Relaxed structures from a DFT study of these cases:
- tricarbonyl(trimethylenemethane)ruthenium adsorbed on a full inhibitor layer of bis(dimethylamino)dimethylsilane (bound by SiMe2(NMe2)2 + H* → SiC4H12N* + C2H7N; 2.0 per nm²) on amorphous TiO2 with 4.1 OH per nm²
- the reaction O-H* + Ru(tmm)(CO)3 → O-Ru(CO)3(tmm·H)* (Ru(tmm)(CO)3 = tricarbonyl(trimethylenemethane)ruthenium) at a full inhibitor layer of bis(dimethylamino)dimethylsilane (bound by SiMe2(NMe2)2 + H* → SiC4H12N* + C2H7N; 2.0 per nm²) on amorphous TiO2 with 4.1 OH per nm²
- the reaction Ru(tmm)(CO)3 → Ru(tmm)(CO)2* + CO (Ru(tmm)(CO)3 = tricarbonyl(trimethylenemethane)ruthenium) at a full inhibitor layer of bis(dimethylamino)dimethylsilane (bound by SiMe2(NMe2)2 + H* → SiC4H12N* + C2H7N; 2.0 per nm²) on amorphous TiO2 with 4.1 OH per nm²
- the reaction [C4H12NSi]* + Ru(tmm)(CO)3 → [C4H12NSi]Ru(tmm)(CO)2* + CO (Ru(tmm)(CO)3 = tricarbonyl(trimethylenemethane)ruthenium) at a full inhibitor layer of bis(dimethylamino)dimethylsilane (bound by SiMe2(NMe2)2 + H* → SiC4H12N* + C2H7N; 2.0 per nm²) on amorphous TiO2 with 4.1 OH per nm²
- tricarbonyl(trimethylenemethane)ruthenium adsorbed on a full inhibitor layer of bis(dimethylamino)dimethylsilane (bound by SiMe2(NMe2)2 + H* → SiC4H12N* + C2H7N; 2.0 per nm²), less one molecule per cell, on amorphous TiO2 with 4.1 OH per nm²
- the reaction O-H* + Ru(tmm)(CO)3 → O-Ru(CO)3(tmm·H)* (Ru(tmm)(CO)3 = tricarbonyl(trimethylenemethane)ruthenium) at a full inhibitor layer of bis(dimethylamino)dimethylsilane (bound by SiMe2(NMe2)2 + H* → SiC4H12N* + C2H7N; 2.0 per nm²), less one molecule per cell, on amorphous TiO2 with 4.1 OH per nm²
- the reaction Ru(tmm)(CO)3 → Ru(tmm)(CO)2* + CO (Ru(tmm)(CO)3 = tricarbonyl(trimethylenemethane)ruthenium) at a full inhibitor layer of bis(dimethylamino)dimethylsilane (bound by SiMe2(NMe2)2 + H* → SiC4H12N* + C2H7N; 2.0 per nm²), less one molecule per cell, on amorphous TiO2 with 4.1 OH per nm²
- the reaction [C4H12NSi]* + Ru(tmm)(CO)3 → [C4H12NSi]Ru(tmm)(CO)2* + CO (Ru(tmm)(CO)3 = tricarbonyl(trimethylenemethane)ruthenium) at a full inhibitor layer of bis(dimethylamino)dimethylsilane (bound by SiMe2(NMe2)2 + H* → SiC4H12N* + C2H7N; 2.0 per nm²), less one molecule per cell, on amorphous TiO2 with 4.1 OH per nm²

They can include metastable forms and reference structures, such as a clean host or a free molecule. Learned potentials proposed many of the starting structures, and made any amorphous part.

A slab (C18H45N3O77RuSi3Ti36), relaxed in r2SCAN+rVV10 with the first 47 atoms held:
183
Lattice="13 0 0 -6.5 11.2583 0 0 0 30" pbc="T T F"
O 7.145 3.862 6
O -3.152 5.491 6.403
O 4.19 3.112 6.476
O 3.922 0.177 6.751
Ti 8.773 4.061 6.781
O -2.293 8.465 6.923
O 9.6 2.466 7.042
Ti 5.65 3.967 7.069
Ti -2.344 6.75 7.475
Ti 3.905 1.723 7.724
O 5.365 5.664 7.66
Ti -2.189 10.043 7.885
O -0.652 6.258 7.987
Ti 9.406 1.253 8.396
O 8.118 4.448 8.43
O 4.618 8.38 8.356
O 4.009 11.092 8.418
O 5.609 2.754 8.466
O 7.615 0.843 8.588
O 2.293 1.978 8.579
O -0.467 9.516 8.633
O -3.709 9.711 8.83
Ti 5.281 6.845 9.042
O 4.681 0.531 9.054
O -3.212 6.684 9.059
O 7.301 7.459 9.077
O 1.489 4.777 9.332
O 6.505 10.214 9.357
Ti 4.756 9.804 9.48
Ti 6.247 1.338 9.596
Ti 8.244 5.801 9.605
Ti 0.101 5.889 9.558
Ti -5.105 9.102 9.731
O 9.809 2.031 9.945
O 3.756 6.204 9.909
Ti 1.299 1.832 10.098
Ti 0.307 9.35 10.187
O 2.165 9.78 10.227
O -0.526 1.768 10.281
O 6.402 5.481 10.282
O 0.693 7.411 10.531
Ti 2.87 4.807 10.566
O -1.097 5.112 10.661
O 4.293 3.589 10.766
O 5.373 8.192 10.752
O -0.17 11.157 10.923
O 1.778 0.325 10.963
O 6.781 2.581 11.058
Ti 10.989 1.418 11.196
O 8.898 5.032 11.154
O 1.806 3.087 11.333
O -1.367 8.975 11.319
O 4.394 10.722 11.266
Ti 5.805 4.262 11.445
O -4.416 8.728 11.415
Ti -2.455 4.942 11.83
Ti 2.674 10.13 11.952
O 8.77 0.706 12.146
O 10.698 3.049 12.148
O 1.959 5.51 12.109
Ti 1.504 7.303 12.312
Ti -2.875 8.57 12.302
O 4.69 5.605 12.385
Ti 5.078 7.523 12.369
O 3.129 8.117 12.371
O 0.949 9.333 12.429
O -2.458 6.764 12.504
Ti 2.16 0.092 12.727
Ti 7.435 1.819 12.652
Ti -0.742 10.37 12.679
O -2.707 10.559 12.758
O 6.807 6.995 12.993
O 11.931 1.196 13.097
Ti 1.86 3.427 13.2
O 6.329 3.881 13.305
O 6.234 0.75 13.456
O 5.455 8.966 13.52
O 2.137 1.666 13.565
O -5.591 10.339 13.566
O -2.211 4.754 13.784
Ti -1.463 3 13.88
H 0.212 5.941 13.945
O 0.479 6.873 13.872
O 0.254 3.691 13.956
O -3.789 8.206 14.026
Ti 7.301 8.362 14.029
O 3.529 10.527 14.014
Ti 5.467 10.831 13.97
O 8.381 2.578 14.091
O -1.035 9.233 14.108
O 3.23 4.026 14.247
Ti 4.761 4.958 14.205
Ti -2.977 6.441 14.386
O 4.339 6.659 14.748
H 7.082 0.319 14.964
Ti 7.47 4.135 15.007
O 8.5 5.592 14.996
O 1.495 8.816 15.331
O 10.77 2.425 15.388
Ti -0.298 8.199 15.427
H -2.782 10.65 15.435
O -1.765 6.94 15.518
O 7.859 0.298 15.553
Ti 2.737 10.035 15.6
H 2.986 0.984 15.715
O 5.881 4.657 15.661
O 6.755 8.009 15.715
O 5.941 11.167 15.652
Ti 9.041 1.842 15.758
H 1.22 2.417 16.092
C 3.234 0.032 16.182
H 2.078 5.779 16.21
Ti 5.051 7.546 16.194
O 4.046 9.019 16.411
O 8.131 3.151 16.501
H -0.153 4.816 16.463
H -3.58 8.719 16.732
N -4.45 10.64 16.724
O 9.785 0.336 16.835
Si 0.544 0.163 16.911
H 3.974 0.216 16.973
H 10.74 0.311 16.979
C 0.778 2.002 16.998
O -0.657 9.044 17.012
H -0.189 2.487 17.146
C 1.884 6.365 17.115
H 2.476 7.273 17.071
N 0.458 6.691 17.204
C -0.3 5.439 17.349
C -4.106 9.405 17.406
H -1.365 5.631 17.453
H 4.258 3.97 17.614
H 7.653 6.548 17.658
H 1.428 2.261 17.839
O 5.053 6.687 17.776
H -4.997 8.899 17.768
H 7.72 4.795 17.941
H 2.209 5.774 17.98
H 5.833 3.411 18.166
H 0.053 4.875 18.221
Si -0.056 8.081 18.206
H -3.438 9.605 18.257
H 5.731 9.799 18.295
C 7.855 5.769 18.401
H 2.22 9.11 18.408
C 6.179 10.784 18.436
C 4.925 3.928 18.479
H 8.894 5.857 18.722
H 11.878 0.202 18.751
H 8.829 3.166 18.916
H -2.299 7.299 18.874
Si 5.261 5.659 19.057
C 1.382 8.872 19.067
H 4.447 3.335 19.259
H -6.115 10.727 19.269
C -1.393 7.608 19.399
H 6.91 8.025 19.386
H 1.053 9.804 19.534
N 6.964 5.902 19.576
H 8.035 1.829 19.892
C 8.516 2.8 19.886
H 1.765 8.223 19.859
H -1.649 8.468 20.023
H 10.126 4.944 20.092
H -1.083 6.797 20.062
C 7.157 7.261 20.132
H 3.118 5.884 20.23
C 4.134 6.239 20.417
H 8.202 7.381 20.426
H 4.104 7.329 20.461
C 9.235 3.216 21.047
C 9.755 4.547 21.03
H 6.533 7.408 21.01
Ru 7.506 4.351 21.19
C 5.878 3.467 21.448
H 4.436 5.86 21.395
O 4.957 2.824 21.719
H -2.766 4.927 21.924
C 8.626 2.842 22.293
H 8.127 1.883 22.358
C 7.261 5.509 22.647
H 9.068 3.2 23.215
O 7.17 6.145 23.605

A slab (C15H34N2O78RuSi2Ti36), relaxed in r2SCAN+rVV10 with the first 47 atoms held:
168
Lattice="13 0 0 -6.5 11.2583 0 0 0 32.5" pbc="T T F"
O 7.145 3.862 6
O -3.152 5.491 6.403
O 4.19 3.112 6.476
O 3.922 0.177 6.751
Ti 8.773 4.061 6.781
O -2.293 8.465 6.923
O 9.6 2.466 7.042
Ti 5.65 3.967 7.07
Ti -2.344 6.75 7.476
Ti 3.905 1.723 7.724
O 5.365 5.664 7.66
Ti -2.189 10.043 7.885
O -0.652 6.258 7.987
Ti 9.406 1.253 8.396
O 8.118 4.448 8.43
O 4.618 8.38 8.356
O 4.009 11.092 8.418
O 5.609 2.754 8.466
O 7.615 0.843 8.588
O 2.293 1.978 8.579
O -0.467 9.516 8.633
O -3.709 9.711 8.83
Ti 5.281 6.845 9.042
O 4.681 0.531 9.054
O -3.212 6.684 9.059
O 7.301 7.459 9.077
O 1.489 4.777 9.332
O 6.505 10.214 9.358
Ti 4.756 9.804 9.48
Ti 6.247 1.338 9.596
Ti 8.244 5.801 9.605
Ti 0.101 5.889 9.558
Ti -5.105 9.102 9.731
O 9.809 2.031 9.945
O 3.756 6.204 9.909
Ti 1.299 1.832 10.098
Ti 0.307 9.35 10.187
O 2.165 9.78 10.227
O -0.526 1.768 10.281
O 6.402 5.481 10.282
O 0.693 7.411 10.531
Ti 2.87 4.807 10.566
O -1.097 5.112 10.661
O 4.293 3.589 10.766
O 5.373 8.192 10.752
O -0.17 11.157 10.923
O 1.778 0.325 10.963
O 6.781 2.584 11.072
Ti 10.988 1.419 11.197
O 8.901 5.035 11.154
O 1.807 3.085 11.337
O -1.356 8.969 11.324
O 4.395 10.724 11.263
Ti 5.802 4.265 11.448
O -4.431 8.727 11.419
Ti -2.451 4.94 11.83
Ti 2.678 10.123 11.948
O 8.788 0.709 12.149
O 1.952 5.512 12.108
O 10.692 3.048 12.156
Ti 1.503 7.304 12.309
Ti -2.878 8.565 12.282
O 4.673 5.599 12.361
Ti 5.072 7.517 12.368
O 3.125 8.126 12.356
O 0.951 9.333 12.429
O -2.445 6.765 12.494
Ti 2.179 0.099 12.728
Ti 7.454 1.814 12.652
Ti -0.733 10.363 12.694
O -2.7 10.541 12.756
O 6.802 6.989 12.966
O 11.94 1.198 13.097
Ti 1.881 3.424 13.204
O 6.305 3.914 13.333
O 6.255 0.743 13.447
O 5.472 8.987 13.484
O 2.204 1.67 13.571
O -5.571 10.361 13.587
O -2.17 4.767 13.783
Ti -1.453 2.999 13.879
O 0.477 6.888 13.877
O 0.274 3.661 13.96
H 0.213 5.957 13.955
O -3.777 8.201 14.005
Ti 7.311 8.366 13.989
O 3.532 10.531 14.015
Ti 5.471 10.832 13.967
O 8.363 2.602 14.101
Ti 4.764 4.987 14.192
O -1 9.266 14.155
O 3.228 4.066 14.256
Ti -2.953 6.449 14.379
O 4.342 6.723 14.638
H 7.078 0.349 14.978
Ti 7.458 4.173 15.026
O 8.519 5.597 14.966
O 1.508 8.839 15.332
O 10.771 2.436 15.386
H -3.099 10.048 15.378
O -1.767 6.968 15.53
Ti -0.27 8.195 15.451
O 7.853 0.327 15.572
H 2.928 0.486 15.614
Ti 2.741 10.065 15.604
O 5.888 4.781 15.682
O 6.76 8.002 15.657
O 5.908 11.135 15.667
Ti 9.034 1.881 15.761
O 5.163 1.967 15.973
H 1.483 2.164 16.052
H 2.178 5.806 16.085
Ti 5.039 7.582 16.112
C -3.404 10.794 16.119
H 0.017 4.731 16.233
O 4.04 9.042 16.425
O 8.144 3.202 16.513
O 9.782 0.372 16.841
N -4.59 10.365 16.839
H -2.559 10.924 16.803
Si 0.501 0.057 16.947
C 0.918 1.865 16.936
H -0.005 2.448 16.95
H 10.742 0.348 16.957
C 1.948 6.338 17.013
H 2.49 7.278 17.018
H -3.962 8.357 16.959
C 5.23 2.081 17.111
C -0.189 5.293 17.148
N 0.503 6.589 17.093
O -0.581 8.963 17.1
H -1.264 5.421 17.238
H 5.512 5.811 17.617
C -4.35 9.154 17.603
O 5.016 6.64 17.658
H 1.504 2.13 17.819
H 2.297 5.733 17.856
H 0.18 4.7 17.993
H 7.736 8.785 18.066
H 7.189 0.101 18.244
Si -0.049 7.866 18.213
H -3.605 9.335 18.39
H 5.568 9.878 18.419
C 6.065 10.847 18.489
H 2.149 8.979 18.603
H 11.8 0.331 18.737
H -2.31 6.985 18.689
H -1.603 10.681 18.693
Ru 5.449 2.211 19.004
C 6.519 3.792 18.986
O 7.174 4.73 19.014
C 7.148 0.758 19.105
C 1.374 8.509 19.214
C -1.445 7.283 19.283
H -6.243 10.815 19.334
H 8.087 1.201 19.414
C 3.795 3.075 19.417
C 4.873 0.101 19.538
O 2.804 3.581 19.692
H 1.848 7.695 19.769
H -1.147 6.438 19.909
H -1.757 8.095 19.945
H 1.025 9.25 19.935
C 6.117 0.558 20.076
H 4.011 0.036 20.191
C 6.014 1.572 21.079
H 6.921 2.037 21.445
H 5.182 1.537 21.771

A slab (C15H34N2O78RuSi2Ti36), relaxed in r2SCAN+rVV10 with the first 47 atoms held:
168
Lattice="13 0 0 -6.5 11.2583 0 0 0 32.5" pbc="T T F"
O 7.145 3.862 6
O -3.152 5.491 6.403
O 4.19 3.112 6.476
O 3.922 0.177 6.751
Ti 8.773 4.061 6.781
O -2.293 8.465 6.923
O 9.6 2.466 7.042
Ti 5.65 3.967 7.07
Ti -2.344 6.75 7.476
Ti 3.905 1.723 7.724
O 5.365 5.664 7.66
Ti -2.189 10.043 7.885
O -0.652 6.258 7.987
Ti 9.406 1.253 8.396
O 8.118 4.448 8.43
O 4.618 8.38 8.356
O 4.009 11.092 8.418
O 5.609 2.754 8.466
O 7.615 0.843 8.588
O 2.293 1.978 8.579
O -0.467 9.516 8.633
O -3.709 9.711 8.83
Ti 5.281 6.845 9.042
O 4.681 0.531 9.054
O -3.212 6.684 9.059
O 7.301 7.459 9.077
O 1.489 4.777 9.332
O 6.505 10.214 9.358
Ti 4.756 9.804 9.48
Ti 6.247 1.338 9.596
Ti 8.244 5.801 9.605
Ti 0.101 5.889 9.558
Ti -5.105 9.102 9.731
O 9.809 2.031 9.945
O 3.756 6.204 9.909
Ti 1.299 1.832 10.098
Ti 0.307 9.35 10.187
O 2.165 9.78 10.227
O -0.526 1.768 10.281
O 6.402 5.481 10.282
O 0.693 7.411 10.531
Ti 2.87 4.807 10.566
O -1.097 5.112 10.661
O 4.293 3.589 10.766
O 5.373 8.192 10.752
O -0.17 11.157 10.923
O 1.778 0.325 10.963
O 6.782 2.582 11.07
Ti 10.989 1.419 11.197
O 8.898 5.032 11.153
O 1.805 3.086 11.335
O -1.355 8.97 11.325
O 4.393 10.725 11.263
Ti 5.803 4.264 11.445
O -4.428 8.727 11.418
Ti -2.454 4.94 11.828
Ti 2.678 10.122 11.951
O 1.954 5.51 12.11
O 8.777 0.707 12.154
O 10.693 3.047 12.152
Ti 1.504 7.304 12.309
Ti -2.875 8.567 12.285
O 4.675 5.598 12.363
Ti 5.078 7.515 12.368
O 3.127 8.124 12.358
O 0.952 9.333 12.431
O -2.452 6.765 12.491
Ti 2.177 0.101 12.727
Ti 7.448 1.817 12.655
Ti -0.734 10.363 12.696
O -2.699 10.549 12.749
O 6.807 6.991 12.969
O 11.932 1.196 13.105
Ti 1.872 3.428 13.203
O 6.307 3.907 13.324
O 6.239 0.753 13.457
O 5.471 8.983 13.488
O 2.186 1.674 13.567
O -5.573 10.359 13.578
O -2.187 4.763 13.778
Ti -1.46 2.999 13.879
O 0.484 6.887 13.876
O 0.267 3.664 13.963
H 0.217 5.957 13.955
O -3.77 8.212 14.011
Ti 7.319 8.371 13.989
O 3.531 10.525 14.011
Ti 5.47 10.826 13.971
O 8.367 2.609 14.099
O -1.009 9.261 14.147
Ti 4.759 4.979 14.191
O 3.225 4.055 14.259
Ti -2.96 6.447 14.377
O 4.355 6.713 14.654
H 7.083 0.349 14.955
Ti 7.459 4.172 15.018
O 8.51 5.605 14.979
O 1.493 8.848 15.342
H -2.99 10.419 15.341
O 10.761 2.448 15.389
O 7.857 0.334 15.55
O -1.76 6.941 15.52
Ti -0.273 8.192 15.452
Ti 2.735 10.069 15.604
H 2.857 0.777 15.686
O 5.872 4.726 15.674
O 6.773 8.025 15.663
O 5.921 11.11 15.671
Ti 9.026 1.882 15.765
Ti 5.049 7.596 16.114
C -3.374 11.077 16.129
H 0.202 4.706 16.202
H 2.278 5.934 16.193
H 1.188 2.271 16.356
O 4.035 9.046 16.409
O 8.111 3.193 16.518
H -3.744 8.505 16.702
O 9.806 0.381 16.814
N -4.509 10.467 16.802
H -2.548 11.241 16.835
H 10.771 0.367 16.879
H 5.047 2.63 16.935
Si -6.023 11.225 16.994
C -0.112 5.249 17.097
H -1.197 5.307 17.101
C 1.956 6.427 17.115
N 0.496 6.587 17.104
O -0.641 8.931 17.09
C 0.658 1.807 17.192
H -0.33 2.271 17.241
H 2.446 7.394 17.18
C -4.13 9.217 17.439
H 3.288 2.526 17.455
C 4.308 2.775 17.712
H 5.423 5.804 17.709
O 5.033 6.689 17.673
H -4.973 8.756 17.948
H 0.223 4.672 17.968
H 2.287 5.817 17.964
H 1.193 2.043 18.116
Si -0.196 7.808 18.212
H -3.331 9.397 18.168
H 6.691 3.799 18.346
H -2.459 6.84 18.42
H 5.869 9.43 18.354
C 6.099 10.49 18.46
O 7.222 0.263 18.623
C 4.546 3.772 18.707
H 5.155 10.998 18.67
H 1.905 8.973 18.863
C 6.358 0.878 19.05
C 5.916 3.934 19.092
C -1.669 7.135 19.112
H 6.738 10.609 19.339
C 1.1 8.443 19.376
H 2.569 3.565 19.576
Ru 4.956 2.003 19.714
H -1.405 6.269 19.725
C 3.607 3.792 19.786
H -2.076 7.9 19.778
C 3.598 0.681 19.939
H 6.146 4.59 19.923
H 1.546 7.618 19.938
H 0.656 9.136 20.094
O -3.749 11.181 20.084
H 3.79 4.453 20.624
C 5.524 2.039 21.541
O 5.865 2.095 22.631

A slab (C15H34N2O78RuSi2Ti36), relaxed in r2SCAN+rVV10 with the first 47 atoms held:
168
Lattice="13 0 0 -6.5 11.2583 0 0 0 32.5" pbc="T T F"
O 7.145 3.862 6
O -3.152 5.491 6.403
O 4.19 3.112 6.476
O 3.922 0.177 6.751
Ti 8.773 4.061 6.781
O -2.293 8.465 6.923
O 9.6 2.466 7.042
Ti 5.65 3.967 7.07
Ti -2.344 6.75 7.476
Ti 3.905 1.723 7.724
O 5.365 5.664 7.66
Ti -2.189 10.043 7.885
O -0.652 6.258 7.987
Ti 9.406 1.253 8.396
O 8.118 4.448 8.43
O 4.618 8.38 8.356
O 4.009 11.092 8.418
O 5.609 2.754 8.466
O 7.615 0.843 8.588
O 2.293 1.978 8.579
O -0.467 9.516 8.633
O -3.709 9.711 8.83
Ti 5.281 6.845 9.042
O 4.681 0.531 9.054
O -3.212 6.684 9.059
O 7.301 7.459 9.077
O 1.489 4.777 9.332
O 6.505 10.214 9.358
Ti 4.756 9.804 9.48
Ti 6.247 1.338 9.596
Ti 8.244 5.801 9.605
Ti 0.101 5.889 9.558
Ti -5.105 9.102 9.731
O 9.809 2.031 9.945
O 3.756 6.204 9.909
Ti 1.299 1.832 10.098
Ti 0.307 9.35 10.187
O 2.165 9.78 10.227
O -0.526 1.768 10.281
O 6.402 5.481 10.282
O 0.693 7.411 10.531
Ti 2.87 4.807 10.566
O -1.097 5.112 10.661
O 4.293 3.589 10.766
O 5.373 8.192 10.752
O -0.17 11.157 10.923
O 1.778 0.325 10.963
O 6.782 2.583 11.072
Ti 10.988 1.419 11.197
O 8.901 5.036 11.155
O 1.807 3.085 11.336
O -1.356 8.969 11.325
O 4.395 10.723 11.263
Ti 5.803 4.265 11.447
O -4.432 8.726 11.419
Ti -2.451 4.941 11.83
Ti 2.679 10.121 11.948
O 8.79 0.709 12.15
O 1.951 5.512 12.108
O 10.691 3.048 12.156
Ti 1.503 7.305 12.31
Ti -2.878 8.565 12.281
O 4.671 5.6 12.358
Ti 5.073 7.517 12.369
O 3.125 8.127 12.355
O 0.952 9.332 12.43
O -2.443 6.766 12.494
Ti 2.18 0.1 12.728
Ti 7.456 1.813 12.652
Ti -0.732 10.362 12.696
O -2.699 10.54 12.756
O 6.801 6.99 12.966
O 11.939 1.198 13.097
Ti 1.881 3.426 13.203
O 6.301 3.917 13.333
O 6.257 0.742 13.448
O 5.473 8.99 13.481
O 2.209 1.672 13.568
O -5.569 10.363 13.589
O -2.171 4.767 13.782
Ti -1.454 3 13.878
O 0.486 6.892 13.883
O 0.274 3.659 13.956
H 0.221 5.96 13.963
O -3.776 8.202 14.005
Ti 7.312 8.368 13.988
O 3.532 10.532 14.02
Ti 5.471 10.834 13.968
O 8.362 2.605 14.101
Ti 4.762 4.99 14.189
O -0.998 9.265 14.157
O 3.225 4.073 14.259
Ti -2.951 6.45 14.379
O 4.343 6.731 14.63
H 7.079 0.354 14.978
Ti 7.457 4.177 15.023
O 8.519 5.599 14.964
O 1.504 8.851 15.346
O 10.77 2.438 15.386
H -3.104 10.052 15.376
O -1.763 6.963 15.53
Ti -0.268 8.198 15.457
O 7.853 0.333 15.573
H 2.927 0.492 15.61
Ti 2.742 10.072 15.611
O 5.885 4.784 15.68
O 6.759 8.006 15.655
O 5.908 11.14 15.667
Ti 9.032 1.886 15.763
O 5.166 1.974 15.971
H 1.491 2.169 16.053
Ti 5.035 7.588 16.107
C -3.405 10.8 16.116
H 0.161 4.729 16.204
H 2.258 5.929 16.155
O 4.042 9.049 16.432
O 8.143 3.208 16.512
O 9.779 0.378 16.848
N -4.59 10.375 16.841
H -2.557 10.929 16.797
Si 0.501 0.066 16.946
C 0.917 1.873 16.932
H -0.006 2.456 16.936
H 10.738 0.355 16.97
H -3.972 8.364 16.954
C 5.23 2.098 17.108
H -1.212 5.346 17.132
C -0.129 5.272 17.108
C 1.959 6.415 17.089
N 0.501 6.6 17.102
O -0.613 8.957 17.103
H 2.464 7.373 17.157
H 5.464 5.77 17.542
O 5.005 6.618 17.635
C -4.352 9.162 17.601
H 1.496 2.141 17.819
H 2.289 5.791 17.926
H 0.217 4.688 17.97
H 7.735 8.798 18.07
Si -0.146 7.835 18.219
H 7.147 0.09 18.264
H -3.601 9.337 18.383
H 5.553 9.899 18.417
H -2.411 6.887 18.509
C 6.064 10.861 18.49
H 11.812 0.355 18.744
H -1.656 10.713 18.704
H 1.988 8.988 18.791
Ru 5.441 2.236 19.001
C 6.538 3.802 18.987
O 7.213 4.724 19.027
C 7.114 0.754 19.12
C -1.597 7.187 19.172
C 1.19 8.476 19.335
H -6.241 10.816 19.333
H 8.059 1.182 19.432
C 3.8 3.131 19.394
C 4.826 0.14 19.543
O 2.812 3.65 19.657
H -1.321 6.329 19.789
H -1.977 7.967 19.837
H 1.647 7.657 19.896
C 6.074 0.578 20.086
H 0.771 9.184 20.053
H 3.959 0.093 20.191
C 5.982 1.6 21.082
H 6.894 2.052 21.452
H 5.145 1.583 21.769

A slab (C15H34N2O78RuSi2Ti36), relaxed in r2SCAN+rVV10 with the first 47 atoms held:
168
Lattice="13 0 0 -6.5 11.2583 0 0 0 32.5" pbc="T T F"
O 7.145 3.862 6
O -3.152 5.491 6.403
O 4.19 3.112 6.476
O 3.922 0.177 6.751
Ti 8.773 4.061 6.781
O -2.293 8.465 6.923
O 9.6 2.466 7.042
Ti 5.65 3.967 7.07
Ti -2.344 6.75 7.476
Ti 3.905 1.723 7.724
O 5.365 5.664 7.66
Ti -2.189 10.043 7.885
O -0.652 6.258 7.987
Ti 9.406 1.253 8.396
O 8.118 4.448 8.43
O 4.618 8.38 8.356
O 4.009 11.092 8.418
O 5.609 2.754 8.466
O 7.615 0.843 8.588
O 2.293 1.978 8.579
O -0.467 9.516 8.633
O -3.709 9.711 8.83
Ti 5.281 6.845 9.042
O 4.681 0.531 9.054
O -3.212 6.684 9.059
O 7.301 7.459 9.077
O 1.489 4.777 9.332
O 6.505 10.214 9.358
Ti 4.756 9.804 9.48
Ti 6.247 1.338 9.596
Ti 8.244 5.801 9.605
Ti 0.101 5.889 9.558
Ti -5.105 9.102 9.731
O 9.809 2.031 9.945
O 3.756 6.204 9.909
Ti 1.299 1.832 10.098
Ti 0.307 9.35 10.187
O 2.165 9.78 10.227
O -0.526 1.768 10.281
O 6.402 5.481 10.282
O 0.693 7.411 10.531
Ti 2.87 4.807 10.566
O -1.097 5.112 10.661
O 4.293 3.589 10.766
O 5.373 8.192 10.752
O -0.17 11.157 10.923
O 1.778 0.325 10.963
O 6.785 2.573 11.052
Ti 10.989 1.42 11.196
O 8.898 5.035 11.156
O 1.806 3.086 11.335
O -1.375 8.986 11.303
O 4.392 10.722 11.27
Ti 5.811 4.256 11.436
O -4.399 8.745 11.416
Ti -2.455 4.95 11.831
Ti 2.67 10.136 11.952
O 8.767 0.715 12.146
O 10.704 3.054 12.142
O 1.958 5.513 12.111
Ti 1.505 7.303 12.316
Ti -2.863 8.583 12.319
O 4.694 5.595 12.371
Ti 5.077 7.519 12.374
O 3.124 8.125 12.372
O 0.943 9.342 12.43
O -2.451 6.773 12.508
Ti 2.143 0.083 12.728
Ti 7.436 1.833 12.659
Ti -0.744 10.386 12.658
O -2.707 10.59 12.751
O 6.796 6.993 13
O 11.932 1.194 13.094
Ti 1.858 3.418 13.199
O 6.359 3.871 13.281
O 6.245 0.748 13.463
O 5.443 8.959 13.539
O 2.105 1.655 13.571
O -5.596 10.325 13.588
O -2.221 4.754 13.782
Ti -1.456 3.007 13.871
O 0.504 6.892 13.895
O 0.254 3.703 13.958
H 0.238 5.96 13.977
O -3.797 8.205 14.038
O -1.098 9.187 14.043
O 3.521 10.544 14.023
Ti 5.458 10.828 13.967
O 8.394 2.579 14.102
Ti 7.285 8.345 14.065
O 3.24 4 14.236
Ti 4.761 4.953 14.187
Ti -2.969 6.45 14.386
O 4.321 6.631 14.715
H 7.086 0.358 15.002
Ti 7.49 4.143 14.99
O 8.485 5.619 14.958
O 1.428 8.891 15.35
O 10.79 2.436 15.387
Ti -0.342 8.246 15.409
H -2.856 10.725 15.417
O -1.744 6.92 15.527
O 7.853 0.347 15.604
O 5.885 4.601 15.644
Ti 2.731 10.06 15.617
H 2.973 1.077 15.745
O 6.743 7.986 15.744
O 5.925 11.196 15.652
Ti 9.06 1.874 15.77
C 3.209 0.112 16.191
H 1.257 2.519 16.186
Ti 5.007 7.518 16.203
O 3.992 9.031 16.435
O 8.185 3.211 16.512
H 2.173 6.016 16.572
H -0.006 4.958 16.676
H -3.675 8.801 16.735
O 9.807 0.366 16.844
N -4.47 10.756 16.778
Si 0.503 0.243 16.909
H 10.768 0.326 16.931
O -0.818 9.172 16.935
H 3.991 0.253 16.951
C 0.683 2.089 17.008
H -0.304 2.555 17.001
H 4.223 4.157 17.022
H 2.402 7.634 17.24
N 0.424 6.911 17.33
C 1.87 6.7 17.371
C -4.149 9.501 17.432
C -0.253 5.621 17.511
H -1.332 5.741 17.536
O 4.944 6.549 17.645
H -5.047 9.027 17.823
H 1.181 2.355 17.943
H 3.613 2.751 17.881
H 6.391 3.324 17.944
O 8.69 6.329 17.869
C 3.785 3.829 17.962
H 2.829 4.317 18.119
Si -0.208 8.33 18.202
H 5.677 9.876 18.245
H 2.183 6.266 18.329
H -3.442 9.668 18.256
H 0.081 5.134 18.438
C 7.669 6.256 18.366
H 1.946 9.608 18.392
C 6.134 10.85 18.425
H 11.832 0.261 18.75
C 6.081 3.681 18.918
H -2.379 7.395 18.933
C 4.728 4.033 19.1
C 1.153 9.264 19.058
Ru 6.023 5.933 19.32
H -6.168 10.758 19.261
C -1.514 7.839 19.426
H 0.729 10.149 19.54
H 6.678 3.327 19.75
H 1.622 8.655 19.835
H -1.856 8.714 19.983
H -1.121 7.118 20.148
C 5.566 7.632 20.089
C 4.325 4.738 20.258
H 3.316 5.134 20.278
O 5.257 8.585 20.632
C 7.003 5.495 20.84
H 4.734 4.486 21.229
O 7.613 5.243 21.777
